Relaxed surfaces of ZrReSi (P-62m)

Miller indices refer to the conventional cell with roughly a = 7.0 Å, c = 3.4 Å. A slab's termination, or an adsorbate's site, needn't be the most stable one. Unless it was free, the lattice is the bulk crystal's, which may come from another functional.

A (10-10) slab (6 Re, 6 Si and 6 Zr atoms), relaxed in r2SCAN:
18
Lattice="3.4232 0 0 0 6.9723 0 0 0 25.9108" pbc="T T F"
Zr 0 4.823 7.634
Si 1.712 0.071 7.838
Re 1.712 2.601 8.456
Zr 0 0.669 9.946
Re 1.712 5.269 9.919
Si 0 3.458 9.954
Re 1.712 2.605 11.483
Si 1.712 0.005 11.954
Zr 0 4.902 12.367
Zr 0 1.416 13.544
Si 1.712 3.491 13.956
Re 1.712 6.091 14.428
Re 1.712 1.783 15.991
Zr 0 4.155 15.965
Si 0 6.944 15.957
Re 1.712 6.088 17.455
Si 1.712 3.557 18.073
Zr 0 1.336 18.276

A (10-10) slab with H added as an adsorbate (1 H, 12 Re, 12 Si and 12 Zr atoms), relaxed in r2SCAN with the first 24 atoms held:
37
Lattice="6.8464 0 0 0 6.9723 0 0 0 25.9108" pbc="T T F"
Zr 0 4.823 6.384
Zr 3.423 4.823 6.384
Si 1.712 0.071 6.588
Si 5.135 0.071 6.588
Re 1.712 2.601 7.206
Re 5.135 2.601 7.206
Zr 0 0.669 8.696
Zr 3.423 0.669 8.696
Si 0 3.458 8.704
Si 3.423 3.458 8.704
Re 1.712 5.269 8.669
Re 5.135 5.269 8.669
Re 1.712 2.605 10.233
Re 5.135 2.605 10.233
Si 1.712 0.005 10.704
Si 5.135 0.005 10.704
Zr 0 4.902 11.117
Zr 3.423 4.902 11.117
Zr 0 1.416 12.294
Zr 3.423 1.416 12.294
Si 1.712 3.491 12.706
Si 5.135 3.491 12.706
Re 1.712 6.091 13.178
Re 5.135 6.091 13.178
Re 1.712 1.784 14.748
Re 5.135 1.79 14.739
Zr 3.432 4.163 14.716
Zr 6.838 4.163 14.716
Si 0.003 6.947 14.711
Si 3.42 6.947 14.711
Re 1.712 6.097 16.208
Re 5.135 6.141 16.216
Si 1.712 3.582 16.808
Si 5.135 3.604 16.845
Zr 0.004 1.37 17.029
Zr 3.419 1.37 17.029
H 5.135 0.102 17.78

A (10-10) slab with H added as an adsorbate (1 H, 12 Re, 12 Si and 12 Zr atoms), relaxed in r2SCAN with the first 24 atoms held:
37
Lattice="6.8464 0 0 0 6.9723 0 0 0 25.9108" pbc="T T F"
Zr 0 4.823 6.384
Zr 3.423 4.823 6.384
Si 1.712 0.071 6.588
Si 5.135 0.071 6.588
Re 1.712 2.601 7.206
Re 5.135 2.601 7.206
Zr 0 0.669 8.696
Zr 3.423 0.669 8.696
Si 0 3.458 8.704
Si 3.423 3.458 8.704
Re 1.712 5.269 8.669
Re 5.135 5.269 8.669
Re 1.712 2.605 10.233
Re 5.135 2.605 10.233
Si 1.712 0.005 10.704
Si 5.135 0.005 10.704
Zr 0 4.902 11.117
Zr 3.423 4.902 11.117
Zr 0 1.416 12.294
Zr 3.423 1.416 12.294
Si 1.712 3.491 12.706
Si 5.135 3.491 12.706
Re 1.712 6.091 13.178
Re 5.135 6.091 13.178
Re 1.719 1.787 14.743
Re 5.127 1.787 14.743
Zr 0 4.145 14.686
Zr 3.423 4.164 14.735
Si 0 6.961 14.68
Si 3.423 6.951 14.706
Re 1.676 6.109 16.232
Re 5.171 6.109 16.232
Si 1.646 3.586 16.831
Si 5.201 3.586 16.831
Zr 0 1.375 17.021
Zr 3.423 1.383 17.025
H 0 6.155 17.263
